Relaxed structures from a DFT study of Ca on Ta's site in Ta (Im-3m)

They can include metastable forms and reference structures, such as a clean host or a free molecule. Learned potentials proposed many of the starting structures, and made any amorphous part.

A periodic cell (CaTa215), relaxed in r2SCAN:
216
Lattice="-9.9163 9.9163 9.9163 9.9163 -9.9163 9.9163 9.9163 9.9163 -9.9163" pbc="T T T"
Ta 8.19 8.19 -8.19
Ta 6.59 6.59 -6.59
Ta 9.916 6.603 -6.603
Ta 6.603 9.916 -6.603
Ta 4.958 4.958 -4.958
Ta 8.271 4.952 -4.952
Ta 11.561 4.952 -4.952
Ta 4.952 8.271 -4.952
Ta 8.261 8.261 -4.953
Ta 4.952 11.561 -4.952
Ta 3.326 3.326 -3.326
Ta 6.613 3.303 -3.303
Ta 9.916 3.301 -3.301
Ta 13.22 3.303 -3.303
Ta 3.303 6.613 -3.303
Ta 6.613 6.613 -3.304
Ta 9.916 6.608 -3.3
Ta 3.301 9.916 -3.301
Ta 6.608 9.916 -3.3
Ta 3.303 13.22 -3.303
Ta 1.726 1.726 -1.726
Ta 4.963 1.656 -1.656
Ta 8.261 1.651 -1.651
Ta 11.572 1.651 -1.651
Ta 14.87 1.656 -1.656
Ta 1.656 4.963 -1.656
Ta 8.266 4.958 -1.651
Ta 11.567 4.958 -1.651
Ta 1.651 8.261 -1.651
Ta 4.958 8.266 -1.651
Ta 8.265 8.265 -1.656
Ta 1.651 11.572 -1.651
Ta 4.958 11.567 -1.651
Ta 1.656 14.87 -1.656
Ta 4.964 4.964 -1.645
Ca 0 0 0
Ta 3.341 0 0
Ta 6.619 0 0
Ta 9.916 0 0
Ta 13.214 0 0
Ta 16.491 0 0
Ta 0 3.341 0
Ta 3.313 3.313 0
Ta 6.617 3.308 0
Ta 9.916 3.305 0
Ta 13.216 3.308 0
Ta 0 6.619 0
Ta 3.308 6.617 0
Ta 6.616 6.616 0
Ta 9.916 6.611 0
Ta 0 9.916 0
Ta 3.305 9.916 0
Ta 6.611 9.916 0
Ta 0 13.214 0
Ta 3.308 13.216 0
Ta 0 16.491 0
Ta 4.964 4.964 1.645
Ta 1.726 -1.726 1.726
Ta 4.963 -1.656 1.656
Ta 8.261 -1.651 1.651
Ta 11.572 -1.651 1.651
Ta 14.87 -1.656 1.656
Ta -1.726 1.726 1.726
Ta 1.726 1.726 1.726
Ta 4.963 1.656 1.656
Ta 8.261 1.651 1.651
Ta 11.572 1.651 1.651
Ta 14.87 1.656 1.656
Ta -1.656 4.963 1.656
Ta 1.656 4.963 1.656
Ta 8.266 4.958 1.651
Ta 11.567 4.958 1.651
Ta -1.651 8.261 1.651
Ta 1.651 8.261 1.651
Ta 4.958 8.266 1.651
Ta 8.265 8.265 1.656
Ta -1.651 11.572 1.651
Ta 1.651 11.572 1.651
Ta 4.958 11.567 1.651
Ta -1.656 14.87 1.656
Ta 1.656 14.87 1.656
Ta 3.326 -3.326 3.326
Ta 6.613 -3.303 3.303
Ta 9.916 -3.301 3.301
Ta 13.22 -3.303 3.303
Ta 0 0 3.341
Ta 3.313 0 3.313
Ta 6.617 0 3.308
Ta 9.916 0 3.305
Ta 13.216 0 3.308
Ta -3.326 3.326 3.326
Ta 0 3.313 3.313
Ta 3.326 3.326 3.326
Ta 6.613 3.303 3.303
Ta 9.916 3.301 3.301
Ta 13.22 3.303 3.303
Ta -3.303 6.613 3.303
Ta 0 6.617 3.308
Ta 3.303 6.613 3.303
Ta 6.613 6.613 3.304
Ta 9.916 6.608 3.3
Ta -3.301 9.916 3.301
Ta 0 9.916 3.305
Ta 3.301 9.916 3.301
Ta 6.608 9.916 3.3
Ta -3.303 13.22 3.303
Ta 0 13.216 3.308
Ta 3.303 13.22 3.303
Ta 4.958 -4.958 4.958
Ta 8.271 -4.952 4.952
Ta 11.561 -4.952 4.952
Ta 1.656 -1.656 4.963
Ta 8.266 -1.651 4.958
Ta 11.567 -1.651 4.958
Ta 4.964 -1.645 4.964
Ta 4.964 1.645 4.964
Ta -1.656 1.656 4.963
Ta 1.656 1.656 4.963
Ta 8.266 1.651 4.958
Ta 11.567 1.651 4.958
Ta -4.958 4.958 4.958
Ta -1.645 4.964 4.964
Ta 1.645 4.964 4.964
Ta 4.958 4.958 4.958
Ta 8.271 4.952 4.952
Ta 11.561 4.952 4.952
Ta -4.952 8.271 4.952
Ta -1.651 8.266 4.958
Ta 1.651 8.266 4.958
Ta 4.952 8.271 4.952
Ta 8.261 8.261 4.953
Ta -4.952 11.561 4.952
Ta -1.651 11.567 4.958
Ta 1.651 11.567 4.958
Ta 4.952 11.561 4.952
Ta 6.59 -6.59 6.59
Ta 9.916 -6.603 6.603
Ta 3.303 -3.303 6.613
Ta 6.613 -3.304 6.613
Ta 9.916 -3.3 6.608
Ta 0 0 6.619
Ta 3.308 0 6.617
Ta 6.616 0 6.616
Ta 9.916 0 6.611
Ta -3.303 3.303 6.613
Ta 0 3.308 6.617
Ta 3.303 3.303 6.613
Ta 6.613 3.304 6.613
Ta 9.916 3.3 6.608
Ta -6.59 6.59 6.59
Ta -3.304 6.613 6.613
Ta 0 6.616 6.616
Ta 3.304 6.613 6.613
Ta 6.59 6.59 6.59
Ta 9.916 6.603 6.603
Ta -6.603 9.916 6.603
Ta -3.3 9.916 6.608
Ta 0 9.916 6.611
Ta 3.3 9.916 6.608
Ta 6.603 9.916 6.603
Ta 8.19 -8.19 8.19
Ta -8.19 8.19 8.19
Ta 8.19 8.19 8.19
Ta 4.952 -4.952 8.271
Ta 8.261 -4.953 8.261
Ta 1.651 -1.651 8.261
Ta 4.958 -1.651 8.266
Ta 8.265 -1.656 8.265
Ta -1.651 1.651 8.261
Ta 1.651 1.651 8.261
Ta 4.958 1.651 8.266
Ta 8.265 1.656 8.265
Ta -4.952 4.952 8.271
Ta -1.651 4.958 8.266
Ta 1.651 4.958 8.266
Ta 4.952 4.952 8.271
Ta 8.261 4.953 8.261
Ta -4.953 8.261 8.261
Ta -1.656 8.265 8.265
Ta 1.656 8.265 8.265
Ta 4.953 8.261 8.261
Ta 6.603 -6.603 9.916
Ta 3.301 -3.301 9.916
Ta 6.608 -3.3 9.916
Ta 0 0 9.916
Ta 3.305 0 9.916
Ta 6.611 0 9.916
Ta -3.301 3.301 9.916
Ta 0 3.305 9.916
Ta 3.301 3.301 9.916
Ta 6.608 3.3 9.916
Ta -6.603 6.603 9.916
Ta -3.3 6.608 9.916
Ta 0 6.611 9.916
Ta 3.3 6.608 9.916
Ta 6.603 6.603 9.916
Ta 4.952 -4.952 11.561
Ta 1.651 -1.651 11.572
Ta 4.958 -1.651 11.567
Ta -1.651 1.651 11.572
Ta 1.651 1.651 11.572
Ta 4.958 1.651 11.567
Ta -4.952 4.952 11.561
Ta -1.651 4.958 11.567
Ta 1.651 4.958 11.567
Ta 4.952 4.952 11.561
Ta 3.303 -3.303 13.22
Ta 0 0 13.214
Ta 3.308 0 13.216
Ta -3.303 3.303 13.22
Ta 0 3.308 13.216
Ta 3.303 3.303 13.22
Ta 1.656 -1.656 14.87
Ta -1.656 1.656 14.87
Ta 1.656 1.656 14.87
Ta 0 0 16.491
